Relaxed structures from a DFT study of Si on N's site in free-standing monolayer h-BN

They can include metastable forms and reference structures, such as a clean host or a free molecule. Learned potentials proposed many of the starting structures, and made any amorphous part.

A slab (B81N80Si, net moment 1 μB), relaxed in HSE06:
162
Lattice="22.4557 0 0 -11.2278 19.4472 0 0 0 16" pbc="T T F"
Si 0.002 1.443 6.834
B 1.456 2.282 7.83
B 21.001 2.282 7.827
B 11.229 19.208 7.824
N 9.96 18.663 8.248
N 2.562 1.455 8.255
N 19.895 1.455 8.251
N -1.293 3.652 8.256
N 1.293 3.652 8.258
B 0 4.336 8.339
N -9.959 18.663 8.251
B -8.721 19.441 8.335
B 8.721 19.441 8.329
B 3.772 2.165 8.592
B 18.684 2.165 8.588
B 2.514 4.345 8.595
B 19.942 4.345 8.594
N 0 5.756 8.625
B 9.97 17.259 8.584
B 12.487 17.259 8.588
N -7.49 18.73 8.619
N 7.49 18.73 8.609
B 17.467 0 8.745
N 3.756 3.609 8.682
N 18.701 3.609 8.681
N 11.228 16.551 8.675
B 7.486 17.288 8.743
B 4.988 0 8.755
N 5.001 1.441 8.774
N 17.455 1.441 8.767
N -2.501 5.771 8.78
N 2.501 5.771 8.778
B -1.247 6.48 8.763
B 1.247 6.48 8.761
N -8.728 16.557 8.773
N 8.728 16.556 8.763
B -7.486 17.288 8.756
B 6.242 2.161 8.908
B 16.214 2.161 8.904
N 6.239 3.602 8.948
N 16.217 3.601 8.948
B 4.993 4.323 8.868
B 17.463 4.323 8.869
N 4.991 5.763 8.95
B -3.745 6.485 8.917
B 3.745 6.486 8.911
N -1.246 7.918 8.893
N 1.246 7.918 8.889
B 0 8.64 8.922
N 9.98 14.404 8.942
N 12.476 14.405 8.948
B -8.731 15.122 8.91
B 8.731 15.122 8.899
B 11.228 15.122 8.863
N -6.241 16.57 8.886
N 6.241 16.57 8.87
B -4.992 17.288 8.916
B 4.992 17.287 8.901
N -4.995 18.728 8.883
N 4.995 18.728 8.871
B 7.482 0 8.962
B 9.979 -0.001 9.045
B 12.477 -0.001 9.042
B 14.974 0 8.952
N 7.486 1.44 8.982
N 14.97 1.44 8.976
B 8.733 2.16 9.047
B 13.723 2.16 9.044
B 7.484 4.321 9.04
B 14.972 4.321 9.042
N 17.465 5.762 8.955
B 6.237 6.482 9.041
B 16.219 6.482 9.048
N -3.742 7.923 8.995
N 3.743 7.924 8.985
B -2.493 8.64 8.973
B 2.493 8.64 8.966
B 4.99 8.643 9.048
N -2.494 10.081 9.026
N 0 10.08 8.991
N 2.494 10.081 9.016
B -1.247 10.802 9.02
B 1.247 10.802 9.015
B 3.742 10.803 9.047
N -1.247 12.243 9.043
N 1.247 12.243 9.037
N 3.743 12.245 9.049
B 0 12.964 9.041
B 2.495 12.965 9.039
B 4.99 12.966 9.041
B 7.485 12.965 9.041
B 9.98 12.966 9.037
B 12.475 12.966 9.043
N -7.485 14.405 8.989
N -4.992 14.408 9.021
N -2.496 14.406 9.041
N 0 14.405 9.043
N 2.496 14.406 9.03
N 4.992 14.408 9.003
N 7.485 14.405 8.973
B -6.239 15.129 8.968
B -3.744 15.127 9.016
B -1.248 15.126 9.04
B 1.248 15.126 9.034
B 3.744 15.127 9.001
B 6.239 15.129 8.95
N -3.745 16.568 8.986
N -1.249 16.567 9.035
N 1.249 16.566 9.029
N 3.745 16.567 8.972
B -2.497 17.287 9.011
B 0 17.286 9.038
B 2.497 17.287 9.002
N -2.498 18.727 9.013
N 0 18.727 9.048
N 2.498 18.727 9.004
N 9.98 1.44 9.068
N 12.476 1.44 9.066
B 11.228 2.16 9.088
N 8.732 3.6 9.078
N 11.228 3.6 9.117
N 13.724 3.6 9.078
B 9.98 4.321 9.117
B 12.476 4.321 9.118
N 7.484 5.761 9.077
N 9.98 5.761 9.143
N 12.476 5.761 9.145
N 14.972 5.761 9.082
B 8.732 6.482 9.126
B 13.724 6.482 9.13
N 6.237 7.922 9.079
N 8.732 7.923 9.142
N 13.724 7.923 9.149
N 16.219 7.922 9.089
B -4.989 8.643 9.061
B 7.484 8.643 9.117
B 14.972 8.643 9.127
N -4.989 10.084 9.084
N 4.989 10.084 9.069
N 7.485 10.084 9.116
N 9.98 10.085 9.142
N 12.476 10.085 9.147
N 14.971 10.084 9.128
B -6.237 10.804 9.102
B -3.741 10.803 9.061
B 6.237 10.804 9.087
B 8.732 10.805 9.116
B 11.228 10.805 9.128
B 13.723 10.805 9.125
N -6.237 12.245 9.081
N -3.743 12.245 9.064
N 6.237 12.245 9.064
N 8.733 12.246 9.074
N 11.228 12.246 9.078
N 13.723 12.246 9.085
B -7.485 12.966 9.056
B -4.99 12.966 9.058
B -2.495 12.965 9.05
B 11.228 6.482 9.156
N 11.228 7.923 9.166
B 9.98 8.644 9.155
B 12.476 8.643 9.159

A slab (B81N80Si, charge -1), relaxed in r2SCAN+rVV10:
162
Lattice="22.4948 0 0 -11.2474 19.4811 0 0 0 16" pbc="T T F"
Si -0.003 1.444 6.85
B 1.359 2.229 8.018
B 21.134 2.229 8.023
B 11.246 19.354 8.018
B 2.493 0.004 8.541
B 20.002 0.004 8.55
N 2.534 1.451 8.464
N 19.961 1.451 8.473
N -1.274 3.633 8.473
N 1.274 3.634 8.469
B 0 4.321 8.55
N -9.988 18.726 8.464
N 9.987 18.726 8.47
B 3.748 2.16 8.727
B 18.747 2.16 8.737
B -2.495 4.33 8.736
B 2.495 4.33 8.73
B -9.994 17.32 8.728
B 9.994 17.32 8.732
N 3.756 3.612 8.786
N 18.739 3.611 8.795
N 0 5.766 8.799
N 11.247 16.587 8.788
N -7.504 18.763 8.789
N 7.504 18.763 8.8
B 4.988 0.001 8.894
B 17.507 0.001 8.905
N 5.001 1.443 8.893
N 17.494 1.443 8.904
B 4.991 4.324 8.937
B 17.504 4.324 8.944
N -2.5 5.774 8.903
N 2.5 5.774 8.898
B -1.245 6.484 8.903
B 1.245 6.484 8.902
B 11.248 15.162 8.936
N -8.746 16.593 8.893
N 8.747 16.593 8.9
B -7.505 17.326 8.893
B 7.505 17.326 8.903
B 6.241 2.162 8.991
B 16.254 2.162 9.001
N 6.248 3.607 9.008
N 16.248 3.607 9.015
N 4.998 5.772 9.008
N 17.497 5.771 9.014
B -3.743 6.489 8.998
B 3.743 6.489 8.994
N -1.248 7.932 9.015
N 1.248 7.932 9.014
B 0 8.652 9.042
N 9.998 14.432 9.007
N 12.498 14.432 9.004
B -8.749 15.16 8.988
B 8.749 15.16 8.994
N -6.251 16.599 9.005
N 6.252 16.599 9.016
B -5.004 17.32 9.034
B 5.005 17.32 9.045
N -5.003 18.76 9.007
N 5.004 18.76 9.018
B 7.491 -0.001 9.06
B 9.995 -0.001 9.127
B 12.5 -0.001 9.13
B 15.004 -0.001 9.069
N 7.497 1.442 9.061
N 9.997 1.442 9.128
N 12.498 1.442 9.131
N 14.998 1.442 9.069
B 8.744 2.162 9.102
B 11.247 2.162 9.135
B 13.751 2.162 9.107
N 8.747 3.606 9.109
N 11.247 3.606 9.138
N 13.748 3.606 9.113
B 7.492 4.326 9.074
B 9.996 4.327 9.13
B 12.499 4.327 9.132
B 15.003 4.326 9.079
N 7.497 5.771 9.095
N 9.997 5.771 9.137
N 12.498 5.771 9.138
N 14.998 5.771 9.098
B 6.243 6.49 9.073
B 8.745 6.492 9.124
B 11.247 6.492 9.142
B 13.75 6.492 9.126
B 16.252 6.49 9.076
N -3.747 7.936 9.064
N 3.748 7.936 9.063
N 6.247 7.936 9.107
N 8.747 7.936 9.135
N 11.247 7.937 9.144
N 13.748 7.937 9.135
N 16.248 7.936 9.108
B -4.995 8.656 9.101
B -2.495 8.652 9.065
B 2.496 8.652 9.065
B 4.995 8.656 9.101
B 7.495 8.657 9.127
B 9.997 8.659 9.139
B 12.498 8.659 9.139
B 15 8.658 9.127
N -4.997 10.101 9.123
N -2.498 10.099 9.11
N 0 10.099 9.101
N 2.498 10.099 9.112
N 4.998 10.101 9.126
N 7.497 10.102 9.133
N 9.997 10.102 9.133
N 12.498 10.102 9.132
N 14.998 10.102 9.131
B -6.247 10.824 9.127
B -3.747 10.821 9.124
B -1.249 10.82 9.117
B 1.249 10.82 9.119
B 3.747 10.821 9.127
B 6.247 10.824 9.13
B 8.747 10.826 9.126
B 11.248 10.827 9.12
B 13.748 10.826 9.124
N -6.248 12.267 9.12
N -3.749 12.266 9.133
N -1.249 12.265 9.139
N 1.25 12.265 9.141
N 3.749 12.266 9.138
N 6.248 12.267 9.126
N 8.748 12.268 9.105
N 11.248 12.268 9.09
N 13.747 12.268 9.101
B -7.498 12.992 9.094
B -4.999 12.99 9.12
B -2.499 12.987 9.137
B 0 12.986 9.144
B 2.5 12.987 9.142
B 4.999 12.99 9.127
B 7.499 12.992 9.1
B 9.998 12.994 9.071
B 12.497 12.994 9.068
N -7.498 14.432 9.055
N -5 14.433 9.103
N -2.5 14.431 9.136
N 2.5 14.431 9.142
N 5 14.433 9.112
N 7.498 14.432 9.063
B -6.252 15.158 9.056
B -3.751 15.154 9.112
B -1.25 15.152 9.142
B 1.251 15.152 9.145
B 3.751 15.154 9.12
B 6.252 15.159 9.066
N -3.751 16.596 9.094
N -1.25 16.595 9.139
N 1.25 16.595 9.142
N 3.751 16.596 9.103
B -2.502 17.317 9.114
B 0 17.316 9.141
B 2.503 17.317 9.121
N -2.502 18.759 9.108
N 0 18.759 9.139
N 2.502 18.759 9.115
N 0 14.43 9.15

A slab (B81N80Si, charge -1), relaxed in HSE06:
162
Lattice="22.4557 0 0 -11.2278 19.4472 0 0 0 16" pbc="T T F"
Si 0 1.442 6.857
B 1.36 2.226 8.024
B 21.095 2.226 8.024
B 11.228 19.318 8.022
B 2.488 0.004 8.548
B 19.967 0.004 8.547
N 2.531 1.449 8.47
N 19.924 1.449 8.469
N -1.273 3.628 8.471
N 1.273 3.628 8.471
B 0 4.313 8.549
N -9.97 18.692 8.469
N 9.969 18.692 8.468
B 3.742 2.156 8.737
B 18.713 2.156 8.737
B -2.491 4.323 8.737
B 2.491 4.323 8.736
B -9.977 17.29 8.733
B 9.977 17.29 8.733
N 3.749 3.605 8.798
N 18.706 3.605 8.799
N 0 5.755 8.799
N 11.228 16.559 8.793
N -7.491 18.731 8.798
N 7.491 18.731 8.798
B 4.979 0.001 8.906
B 17.477 0.001 8.908
N 4.993 1.44 8.907
N 17.463 1.44 8.908
B 4.982 4.317 8.947
B 17.474 4.317 8.949
N -2.496 5.764 8.904
N 2.496 5.764 8.903
B -1.243 6.472 8.902
B 1.243 6.472 8.902
B 11.228 15.135 8.937
N -8.731 16.564 8.898
N 8.731 16.564 8.901
B -7.492 17.296 8.899
B 7.492 17.296 8.903
B 6.23 2.158 9.004
B 16.225 2.158 9.008
N 6.236 3.6 9.018
N 16.219 3.6 9.022
N 4.989 5.762 9.012
N 17.467 5.762 9.015
B -3.737 6.478 8.996
B 3.737 6.478 8.996
N -1.246 7.919 9.009
N 1.246 7.919 9.009
B 0 8.637 9.034
N -7.485 14.407 9.05
N 9.98 14.407 9.004
N 12.476 14.407 9.002
B -8.734 15.133 8.987
B 8.734 15.133 8.992
N -6.24 16.57 9.008
N 6.241 16.57 9.016
B -4.996 17.29 9.038
B 4.996 17.29 9.046
N -4.995 18.728 9.017
N 4.995 18.728 9.023
B 7.478 -0.001 9.071
B 9.978 -0.001 9.134
B 12.478 -0.001 9.137
B 14.978 -0.001 9.077
N 7.483 1.439 9.074
N 9.979 1.439 9.137
N 12.476 1.439 9.14
N 14.972 1.44 9.079
B 8.728 2.159 9.111
B 11.228 2.159 9.142
B 13.727 2.159 9.115
N 8.731 3.6 9.115
N 11.228 3.6 9.142
N 13.725 3.6 9.118
B 7.479 4.318 9.079
B 9.978 4.319 9.131
B 12.478 4.319 9.133
B 14.977 4.318 9.083
N 7.484 5.761 9.093
N 9.98 5.761 9.132
N 12.476 5.761 9.134
N 14.972 5.761 9.097
B 6.232 6.479 9.071
B 8.73 6.481 9.118
B 11.228 6.481 9.136
B 13.726 6.481 9.121
B 16.224 6.479 9.073
N -3.741 7.922 9.058
N 3.741 7.922 9.058
N 6.236 7.922 9.098
N 8.732 7.923 9.124
N 11.228 7.923 9.137
N 13.724 7.923 9.126
N 16.22 7.922 9.099
B -4.986 8.641 9.09
B -2.491 8.637 9.056
B 2.491 8.637 9.056
B 4.986 8.641 9.09
B 7.482 8.643 9.114
B 9.979 8.644 9.129
B 12.476 8.644 9.131
B 14.973 8.643 9.116
N -4.989 10.084 9.108
N -2.494 10.082 9.094
N 0 10.082 9.085
N 2.494 10.082 9.096
N 4.989 10.084 9.109
N 7.484 10.084 9.117
N 9.98 10.085 9.121
N 12.476 10.085 9.122
N 14.972 10.084 9.118
B -6.236 10.805 9.111
B -3.74 10.803 9.107
B -1.247 10.801 9.1
B 1.247 10.801 9.101
B 3.741 10.803 9.109
B 6.236 10.805 9.113
B 8.732 10.807 9.112
B 11.228 10.808 9.11
B 13.724 10.807 9.112
N -6.237 12.246 9.105
N -3.742 12.245 9.116
N -1.247 12.244 9.12
N 1.247 12.244 9.121
N 3.742 12.245 9.119
N 6.237 12.246 9.11
N 8.732 12.246 9.093
N 11.228 12.246 9.08
N 13.723 12.246 9.09
B -7.485 12.969 9.083
B -4.99 12.967 9.105
B -2.495 12.965 9.12
B 0 12.964 9.125
B 2.495 12.965 9.123
B 4.991 12.967 9.112
B 7.486 12.969 9.089
B 9.981 12.972 9.062
B 12.475 12.971 9.06
N -4.991 14.407 9.093
N -2.495 14.406 9.122
N 0 14.405 9.134
N 2.496 14.406 9.127
N 4.991 14.408 9.102
N 7.485 14.407 9.058
B -6.241 15.132 9.052
B -3.744 15.128 9.102
B -1.248 15.126 9.13
B 1.248 15.126 9.132
B 3.745 15.128 9.11
B 6.241 15.132 9.061
N -3.744 16.567 9.091
N -1.248 16.566 9.132
N 1.248 16.566 9.136
N 3.745 16.567 9.101
B -2.498 17.287 9.113
B 0 17.286 9.138
B 2.498 17.287 9.12
N -2.497 18.727 9.115
N 0 18.726 9.143
N 2.498 18.727 9.121

A slab (B81N80Si, charge -2, net moment 1 μB), relaxed in r2SCAN+rVV10:
162
Lattice="22.4948 0 0 -11.2474 19.4811 0 0 0 16" pbc="T T F"
Si 0 1.443 6.834
B 1.362 2.229 8.002
B 21.134 2.229 8.003
B 11.247 19.352 8.003
B 2.494 0.003 8.53
B 20.002 0.003 8.531
N 2.535 1.451 8.451
N 19.961 1.451 8.452
N -1.274 3.634 8.452
N 1.275 3.634 8.452
B 0 4.322 8.53
N -9.987 18.725 8.452
N 9.987 18.725 8.452
B 3.749 2.16 8.715
B 18.746 2.16 8.715
B -2.495 4.331 8.715
B 2.496 4.331 8.715
B -9.994 17.319 8.715
B 9.994 17.319 8.716
N 3.757 3.612 8.773
N 18.739 3.612 8.773
N 0 5.766 8.78
N 11.248 16.587 8.774
N -7.503 18.763 8.78
N 7.504 18.762 8.781
B 4.989 0.001 8.886
B 17.506 0.001 8.887
N 5.002 1.443 8.883
N 17.493 1.443 8.884
B 4.992 4.325 8.927
B 17.504 4.325 8.927
N -2.5 5.775 8.884
N 2.501 5.775 8.884
B -1.245 6.484 8.886
B 1.246 6.484 8.887
B 11.248 15.161 8.928
N -8.746 16.593 8.884
N 8.747 16.593 8.885
B -7.504 17.325 8.886
B 7.504 17.325 8.888
B 6.242 2.162 8.984
B 16.253 2.162 8.985
N 6.248 3.607 9.001
N 16.247 3.607 9
N 4.998 5.772 9.001
N 17.497 5.772 9
B -3.743 6.489 8.984
B 3.744 6.489 8.985
N -1.248 7.932 9.004
N 1.248 7.932 9.004
B 0 8.652 9.036
N 9.998 14.432 9.002
N 12.498 14.432 9.001
B -8.749 15.159 8.985
B 8.749 15.159 8.986
N -6.251 16.599 9.004
N 6.252 16.599 9.005
B -5.004 17.319 9.035
B 5.004 17.319 9.037
N -5.003 18.76 9.004
N 5.004 18.76 9.005
B 7.492 -0.001 9.061
B 9.996 -0.001 9.134
B 12.5 -0.001 9.134
B 15.004 -0.001 9.061
N 7.497 1.442 9.059
N 9.997 1.442 9.133
N 12.498 1.442 9.133
N 14.999 1.442 9.059
B 8.744 2.162 9.104
B 11.248 2.163 9.14
B 13.751 2.162 9.104
N 8.747 3.606 9.112
N 11.248 3.607 9.146
N 13.749 3.606 9.112
B 7.493 4.326 9.073
B 9.996 4.327 9.138
B 12.499 4.327 9.138
B 15.003 4.326 9.073
N 7.497 5.771 9.098
N 9.997 5.771 9.149
N 12.498 5.771 9.149
N 14.998 5.771 9.098
B 6.243 6.49 9.074
B 8.745 6.492 9.135
B 13.75 6.492 9.135
B 16.252 6.49 9.073
N -3.747 7.936 9.059
N 3.748 7.936 9.06
N 6.247 7.936 9.113
N 8.747 7.936 9.149
N 13.748 7.936 9.149
N 16.248 7.936 9.112
B -4.995 8.656 9.104
B -2.495 8.652 9.061
B 2.496 8.652 9.062
B 4.995 8.656 9.105
B 7.496 8.657 9.139
B 15 8.658 9.138
N -4.997 10.101 9.133
N -2.498 10.099 9.115
N 0 10.099 9.103
N 2.498 10.099 9.115
N 4.998 10.101 9.135
N 7.498 10.102 9.147
N 9.998 10.102 9.15
N 12.498 10.102 9.149
N 14.998 10.102 9.146
B -6.247 10.824 9.14
B -3.747 10.821 9.134
B -1.249 10.82 9.124
B 1.249 10.82 9.125
B 3.747 10.821 9.135
B 6.247 10.824 9.141
B 8.747 10.826 9.14
B 11.248 10.826 9.136
B 13.748 10.826 9.139
N -6.248 12.267 9.133
N -3.749 12.266 9.148
N 3.749 12.266 9.149
N 6.249 12.267 9.135
N 8.748 12.268 9.114
N 11.248 12.268 9.099
N 13.747 12.268 9.113
B -7.498 12.992 9.104
B -4.999 12.99 9.134
B 5 12.99 9.135
B 7.499 12.992 9.105
B 9.998 12.994 9.075
B 12.497 12.994 9.074
N -7.498 14.432 9.059
N -5 14.433 9.115
N 5 14.433 9.116
N 7.499 14.432 9.061
B -6.251 15.158 9.061
B -3.751 15.154 9.124
B 3.751 15.154 9.125
B 6.252 15.158 9.062
N -3.751 16.596 9.102
N 3.751 16.596 9.103
B -2.502 17.317 9.124
B 2.503 17.317 9.125
N -2.502 18.759 9.114
N 0 18.759 9.148
N 2.502 18.759 9.115
B 11.248 6.493 9.156
N 11.248 7.937 9.162
B 9.997 8.659 9.156
B 12.498 8.659 9.156
N -1.249 12.265 9.153
N 1.25 12.265 9.153
B -2.499 12.987 9.153
B 0 12.987 9.159
B 2.5 12.987 9.154
N -2.5 14.431 9.153
N 0 14.43 9.166
N 2.5 14.431 9.154
B -1.25 15.152 9.158
B 1.251 15.152 9.159
N -1.25 16.595 9.153
N 1.251 16.595 9.153
B 0 17.317 9.153

A slab (B81N80Si, net moment 1 μB), relaxed in HSE06:
162
Lattice="22.4557 0 0 -11.2278 19.4472 0 0 0 16" pbc="T T F"
Si -0.001 1.434 6.846
B 1.455 2.278 7.832
B 21 2.279 7.835
B 11.229 19.205 7.846
N 2.561 1.453 8.261
N 19.895 1.454 8.265
N -1.293 3.651 8.256
N 1.293 3.651 8.252
B 0 4.335 8.333
N -9.959 18.661 8.274
N 9.961 18.662 8.273
B -8.721 19.439 8.352
B 8.722 19.44 8.35
B 3.772 2.165 8.592
B 18.685 2.165 8.601
B 2.514 4.345 8.581
B 19.942 4.345 8.595
N 0 5.757 8.613
B 9.97 17.259 8.611
B 12.487 17.258 8.617
N -7.49 18.73 8.641
N 7.491 18.73 8.632
N 3.756 3.609 8.671
N 18.701 3.609 8.688
B 1.247 6.481 8.742
N 11.229 16.552 8.704
B 4.988 0 8.771
B 17.468 0.001 8.766
N 5.001 1.441 8.778
N 17.456 1.441 8.784
B 4.994 4.324 8.85
N -2.5 5.771 8.778
N 2.502 5.772 8.756
B -1.246 6.481 8.755
N -8.728 16.557 8.805
N 8.728 16.557 8.788
B -7.486 17.289 8.785
B 7.487 17.288 8.767
B 6.242 2.162 8.905
B 16.215 2.161 8.916
N 6.24 3.602 8.933
B 17.464 4.324 8.875
N 4.992 5.764 8.922
B -3.744 6.486 8.918
B 3.746 6.487 8.884
N -1.246 7.918 8.884
N 1.247 7.919 8.867
B 0 8.641 8.907
B 2.494 8.641 8.939
B -8.731 15.123 8.944
B 8.731 15.122 8.918
B 11.228 15.122 8.89
N -6.241 16.571 8.918
N 6.242 16.57 8.889
B -4.992 17.288 8.943
B 4.993 17.288 8.919
N -4.995 18.729 8.903
N 4.996 18.728 8.891
B 7.482 0.001 8.973
B 14.975 0 8.968
N 7.486 1.441 8.982
N 14.971 1.44 8.988
B 8.733 2.161 9.04
B 13.724 2.16 9.048
N 16.218 3.602 8.955
B 7.485 4.322 9.019
B 14.972 4.321 9.043
N 7.485 5.762 9.048
N 17.466 5.763 8.958
B 6.238 6.483 9.009
N -3.742 7.924 8.997
N 3.744 7.925 8.953
N 6.238 7.923 9.044
B -2.492 8.64 8.973
B 4.99 8.644 9.015
N -2.493 10.081 9.029
N 0 10.081 8.98
N 2.494 10.082 8.991
N 4.99 10.084 9.039
B -1.246 10.803 9.02
B 1.247 10.803 9
B 3.742 10.804 9.023
N -1.247 12.244 9.049
N 1.248 12.244 9.029
N 3.743 12.245 9.033
B 0 12.965 9.044
B 2.495 12.965 9.031
B 4.991 12.966 9.031
B 7.485 12.965 9.038
B 9.981 12.966 9.047
N -7.484 14.406 9.023
N 2.496 14.406 9.031
N 4.992 14.408 9.005
N 7.485 14.405 8.982
N 9.98 14.405 8.962
N 12.476 14.405 8.978
B -6.239 15.13 9.001
B -3.744 15.128 9.044
B 1.248 15.126 9.042
B 3.744 15.127 9.007
B 6.24 15.129 8.961
N -3.745 16.568 9.012
N 1.249 16.567 9.041
N 3.746 16.568 8.985
B -2.497 17.287 9.031
B 2.497 17.287 9.015
N -2.498 18.728 9.026
N 2.498 18.728 9.018
B 9.979 0 9.053
B 12.477 0 9.05
N 9.98 1.44 9.066
N 12.476 1.44 9.068
B 11.228 2.16 9.083
N 8.733 3.601 9.061
N 11.229 3.601 9.105
N 13.725 3.601 9.076
B 9.98 4.321 9.099
B 12.477 4.321 9.109
N 9.981 5.762 9.119
N 12.477 5.762 9.133
N 14.973 5.762 9.082
B 8.733 6.482 9.098
B 11.229 6.482 9.139
B 13.725 6.482 9.125
B 16.22 6.482 9.051
N 8.733 7.923 9.113
N 13.725 7.923 9.147
N 16.22 7.923 9.095
B -4.988 8.643 9.068
B 7.485 8.643 9.086
B 9.981 8.644 9.136
B 14.973 8.643 9.133
N -4.988 10.084 9.098
N 7.485 10.084 9.09
N 9.981 10.085 9.13
N 14.972 10.084 9.142
B -6.236 10.805 9.121
B -3.741 10.803 9.074
B 6.238 10.805 9.062
B 8.733 10.805 9.101
B 11.228 10.805 9.128
B 13.724 10.805 9.139
N -6.237 12.246 9.108
N -3.742 12.245 9.084
N 6.238 12.245 9.05
N 8.733 12.246 9.071
N 11.228 12.246 9.089
N 13.724 12.246 9.108
B -7.484 12.966 9.085
B -4.99 12.967 9.085
B -2.495 12.965 9.067
B 12.476 12.966 9.065
N -4.992 14.409 9.053
N -2.496 14.406 9.063
N 0 14.406 9.052
B -1.248 15.126 9.056
N -1.248 16.567 9.052
B 0 17.287 9.052
N 0 18.727 9.058
N 11.229 7.923 9.151
B 12.477 8.644 9.154
N 12.476 10.085 9.151

A slab (B81N80Si, charge -1), relaxed in HSE06:
162
Lattice="22.4557 0 0 -11.2278 19.4472 0 0 0 16" pbc="T T F"
Si 0.003 1.462 6.844
B 1.361 2.233 8.023
B 21.097 2.233 8.018
B 11.229 19.324 7.992
N -9.969 18.693 8.433
N 9.97 18.693 8.429
B 2.489 0.006 8.521
B 19.968 0.006 8.514
N 2.531 1.452 8.461
N 19.925 1.452 8.452
N -1.272 3.631 8.478
N 1.273 3.631 8.484
B 0 4.316 8.564
B 3.742 2.157 8.73
B 18.714 2.157 8.718
B -2.491 4.324 8.743
N 11.228 16.558 8.741
B -9.976 17.289 8.687
B 9.977 17.289 8.684
N 3.749 3.606 8.805
N 18.706 3.606 8.792
B 2.491 4.324 8.752
N 0 5.756 8.823
N 8.731 16.563 8.849
N -7.49 18.73 8.763
N 7.491 18.73 8.755
B 4.98 0.001 8.874
B 17.476 0.001 8.864
N 4.993 1.44 8.887
N 17.462 1.44 8.874
B 17.474 4.317 8.942
N -2.496 5.765 8.92
N 2.496 5.765 8.929
B -1.243 6.472 8.927
B 1.243 6.472 8.932
B 8.734 15.132 8.95
B 11.228 15.134 8.893
N -8.73 16.563 8.852
B -7.491 17.295 8.859
B 7.491 17.295 8.854
B 7.478 -0.001 9.04
B 14.978 -0.001 9.032
N 7.484 1.439 9.049
N 14.972 1.439 9.038
B 6.231 2.157 8.988
B 16.225 2.158 8.975
N 6.237 3.6 9.017
N 16.219 3.6 9.003
B 4.982 4.317 8.956
N 4.989 5.761 9.036
N 17.467 5.761 9.022
B -3.737 6.477 9.014
B 3.737 6.477 9.025
N -1.246 7.918 9.044
N 1.246 7.918 9.048
B 9.981 12.971 9.043
B 12.475 12.971 9.043
N -7.485 14.407 9.027
N 7.485 14.407 9.027
N 9.98 14.406 8.965
N 12.476 14.406 8.966
B -8.734 15.132 8.951
B -6.241 15.132 9.03
B 6.241 15.132 9.029
N -6.24 16.569 8.973
N 6.24 16.569 8.969
B -4.995 17.289 9.007
B 4.995 17.289 9.001
N -4.994 18.727 8.982
N 4.994 18.727 8.973
B 9.978 -0.002 9.104
B 12.478 -0.002 9.101
N 9.98 1.439 9.111
N 12.476 1.439 9.107
B 8.729 2.158 9.092
B 11.228 2.158 9.119
B 13.727 2.158 9.084
N 8.731 3.599 9.11
N 11.228 3.599 9.132
N 13.724 3.599 9.101
B 7.479 4.318 9.083
B 9.978 4.319 9.131
B 12.477 4.319 9.127
B 14.976 4.318 9.071
N 7.484 5.76 9.112
N 9.98 5.761 9.145
N 12.476 5.761 9.141
N 14.972 5.761 9.101
B 6.232 6.478 9.098
B 8.73 6.48 9.138
B 11.228 6.481 9.148
B 13.726 6.48 9.131
B 16.224 6.478 9.085
N -3.741 7.922 9.087
N 3.741 7.922 9.098
N 6.236 7.922 9.134
N 8.732 7.922 9.149
N 13.724 7.922 9.143
N 16.22 7.922 9.122
B -4.986 8.64 9.119
B -2.491 8.637 9.091
B 0 8.636 9.074
B 2.491 8.637 9.098
B 4.986 8.64 9.13
B 7.482 8.642 9.145
B 9.979 8.644 9.147
B 12.476 8.644 9.143
B 14.973 8.642 9.137
N -4.989 10.083 9.14
N -2.494 10.081 9.135
N 0 10.081 9.13
N 2.494 10.081 9.141
N 4.989 10.083 9.148
N 7.484 10.084 9.144
N 9.98 10.085 9.133
N 12.476 10.085 9.131
N 14.971 10.084 9.137
B -6.236 10.805 9.133
B -3.741 10.802 9.141
B -1.247 10.801 9.141
B 1.247 10.801 9.144
B 3.741 10.802 9.147
B 6.236 10.805 9.14
B 8.732 10.807 9.124
B 11.228 10.808 9.113
B 13.724 10.807 9.12
N -6.237 12.246 9.116
N -3.742 12.245 9.141
N 3.743 12.245 9.146
N 6.237 12.246 9.121
N 8.733 12.246 9.089
N 11.228 12.246 9.07
N 13.723 12.246 9.086
B -7.485 12.969 9.078
B -4.991 12.967 9.116
B -2.495 12.964 9.143
B 2.495 12.965 9.146
B 4.991 12.967 9.12
B 7.486 12.969 9.081
N -4.991 14.407 9.087
N -2.496 14.405 9.13
N 0 14.405 9.146
N 2.496 14.405 9.132
N 4.991 14.407 9.088
B -3.745 15.127 9.096
B -1.248 15.125 9.133
B 1.248 15.126 9.133
B 3.745 15.127 9.096
N -3.744 16.566 9.07
N -1.248 16.566 9.12
N 1.248 16.566 9.12
N 3.744 16.567 9.068
B -2.498 17.286 9.092
B 0 17.286 9.119
B 2.498 17.286 9.09
N -2.497 18.726 9.085
N 0 18.726 9.113
N 2.497 18.726 9.08
N 11.228 7.923 9.15
N -1.247 12.244 9.154
N 1.247 12.244 9.156
B 0 12.964 9.153
